Relaxed surfaces of Ti2SiN (P63/mmc)

Miller indices refer to the conventional cell with roughly a = 3.0 Å, c = 12.7 Å. A slab's termination, or an adsorbate's site, needn't be the most stable one. Unless it was free, the lattice is the bulk crystal's, which may come from another functional.

A (10-10) slab with F added as an adsorbate (1 F, 16 N, 16 Si and 32 Ti atoms), relaxed in RPBE with the first 32 atoms held:
65
Lattice="6.0061 0 0 0 12.922 0 0 0 25.9697" pbc="T T F"
Si 1.502 3.231 6.281
Si 4.505 3.231 6.281
Ti 0 1.219 7.121
Ti 3.003 1.219 7.121
Ti 0 5.242 7.121
Ti 3.003 5.242 7.121
N 1.502 6.513 7.747
N 4.505 6.513 7.747
N 1.502 12.87 7.747
N 4.505 12.87 7.747
Ti 0 7.609 8.671
Ti 3.003 7.609 8.671
Ti 0 11.774 8.671
Ti 3.003 11.774 8.671
Si 0 3.231 8.762
Si 3.003 3.231 8.762
Si 1.502 9.692 9.439
Si 4.505 9.692 9.439
Ti 1.502 1.151 9.59
Ti 4.505 1.151 9.59
Ti 1.502 5.31 9.59
Ti 4.505 5.31 9.59
N 0 6.5 10.427
N 3.003 6.5 10.427
N 0 12.883 10.427
N 3.003 12.883 10.427
Si 1.502 3.231 11.254
Si 4.505 3.231 11.254
Ti 1.502 7.677 11.324
Ti 4.505 7.677 11.324
Ti 1.502 11.706 11.324
Ti 4.505 11.706 11.324
Ti 3.005 1.211 12.146
Ti 6.004 1.211 12.146
Ti 3.008 5.255 12.147
Ti 6.001 5.255 12.147
Si 0.006 9.69 12.217
Si 2.997 9.69 12.217
N 1.502 0.038 13.038
N 4.505 0.025 13.046
N 1.502 6.433 13.048
N 4.505 6.443 13.049
Ti 0.011 7.628 13.902
Ti 2.992 7.628 13.902
Ti 0.01 11.757 13.878
Ti 2.993 11.757 13.878
Si 3.041 3.23 14.025
Si 5.968 3.23 14.025
Si 4.505 9.68 14.589
Ti 4.505 1.109 14.811
Ti 1.502 1.155 14.784
Ti 1.502 5.309 14.777
Ti 4.505 5.347 14.803
Si 1.501 9.661 14.875
N 3.019 0.033 15.719
N 5.99 0.033 15.719
N 3.012 6.424 15.705
N 5.997 6.424 15.705
Ti 4.505 7.795 16.304
Ti 4.505 11.574 16.32
Ti 1.502 11.785 16.371
Ti 1.502 7.341 16.738
Si 0.259 9.668 17.212
Si 2.744 9.668 17.212
F 1.502 6.466 18.329

A (10-10) slab with F added as an adsorbate (1 F, 16 N, 16 Si and 32 Ti atoms), relaxed in RPBE with the first 32 atoms held:
65
Lattice="6.0061 0 0 0 12.922 0 0 0 25.9697" pbc="T T F"
Si 1.502 3.231 6.281
Si 4.505 3.231 6.281
Ti 0 1.219 7.121
Ti 3.003 1.219 7.121
Ti 0 5.242 7.121
Ti 3.003 5.242 7.121
N 1.502 6.513 7.747
N 4.505 6.513 7.747
N 1.502 12.87 7.747
N 4.505 12.87 7.747
Ti 0 7.609 8.671
Ti 3.003 7.609 8.671
Ti 0 11.774 8.671
Ti 3.003 11.774 8.671
Si 0 3.231 8.762
Si 3.003 3.231 8.762
Si 1.502 9.692 9.439
Si 4.505 9.692 9.439
Ti 1.502 1.151 9.59
Ti 4.505 1.151 9.59
Ti 1.502 5.31 9.59
Ti 4.505 5.31 9.59
N 0 6.5 10.427
N 3.003 6.5 10.427
N 0 12.883 10.427
N 3.003 12.883 10.427
Si 1.502 3.231 11.254
Si 4.505 3.231 11.254
Ti 1.502 7.677 11.324
Ti 4.505 7.677 11.324
Ti 1.502 11.706 11.324
Ti 4.505 11.706 11.324
Ti 0 1.22 12.149
Ti 3.003 1.224 12.147
Ti 0 5.241 12.149
Ti 3.003 5.237 12.147
Si 0 9.692 12.225
Si 3.003 9.692 12.213
N 1.501 0.043 13.042
N 4.505 0.043 13.042
N 1.501 6.418 13.042
N 4.505 6.418 13.042
Ti 0 7.617 13.876
Ti 3.003 7.601 13.863
Ti 0 11.766 13.876
Ti 3.003 11.782 13.863
Si 0 3.231 14.067
Si 3.003 3.231 14.062
Si 1.512 9.692 14.658
Si 4.494 9.692 14.658
Ti 1.503 1.123 14.815
Ti 4.503 1.123 14.815
Ti 1.503 5.338 14.815
Ti 4.503 5.338 14.815
N 0 0.01 15.717
N 3.003 0.017 15.73
N 3.003 6.444 15.73
N 0 6.451 15.717
Ti 1.494 7.736 16.336
Ti 4.512 7.736 16.336
Ti 1.494 11.647 16.336
Ti 4.512 11.647 16.336
Si 3.003 9.692 17.166
Si 0 9.692 17.616
F 0 9.692 19.282

A (10-10) slab (16 N, 16 Si and 32 Ti atoms), relaxed in RPBE with the first 32 atoms held:
64
Lattice="6.0061 0 0 0 12.922 0 0 0 25.9697" pbc="T T F"
Si 1.502 3.231 6.281
Si 4.505 3.231 6.281
Ti 0 1.219 7.121
Ti 3.003 1.219 7.121
Ti 0 5.242 7.121
Ti 3.003 5.242 7.121
N 1.502 6.513 7.747
N 4.505 6.513 7.747
N 1.502 12.87 7.747
N 4.505 12.87 7.747
Ti 0 7.609 8.671
Ti 3.003 7.609 8.671
Ti 0 11.774 8.671
Ti 3.003 11.774 8.671
Si 0 3.231 8.762
Si 3.003 3.231 8.762
Si 1.502 9.692 9.439
Si 4.505 9.692 9.439
Ti 1.502 1.151 9.59
Ti 4.505 1.151 9.59
Ti 1.502 5.31 9.59
Ti 4.505 5.31 9.59
N 0 6.5 10.427
N 3.003 6.5 10.427
N 0 12.883 10.427
N 3.003 12.883 10.427
Si 1.502 3.231 11.254
Si 4.505 3.231 11.254
Ti 1.502 7.677 11.324
Ti 4.505 7.677 11.324
Ti 1.502 11.706 11.324
Ti 4.505 11.706 11.324
Ti 3.005 1.214 12.145
Ti 6.004 1.214 12.145
Ti 3.005 5.246 12.145
Ti 6.004 5.246 12.145
Si 0.008 9.692 12.226
Si 2.995 9.692 12.226
N 1.502 0.045 13.041
N 4.505 0.034 13.045
N 1.502 6.418 13.041
N 4.505 6.429 13.044
Ti 0.009 7.615 13.884
Ti 2.994 7.615 13.884
Ti 0.009 11.771 13.885
Ti 2.994 11.771 13.885
Si 3.039 3.231 14.029
Si 5.97 3.231 14.029
Si 4.505 9.694 14.598
Ti 4.505 1.122 14.812
Ti 1.502 1.169 14.79
Ti 1.502 5.295 14.789
Ti 4.505 5.341 14.811
Si 1.502 9.694 14.82
N 3.016 0.052 15.728
N 5.993 0.052 15.728
N 3.016 6.413 15.726
N 5.993 6.413 15.726
Ti 4.505 7.782 16.319
Ti 4.505 11.604 16.322
Ti 1.502 7.584 16.379
Ti 1.502 11.804 16.379
Si 0.225 9.692 17.227
Si 2.778 9.692 17.227
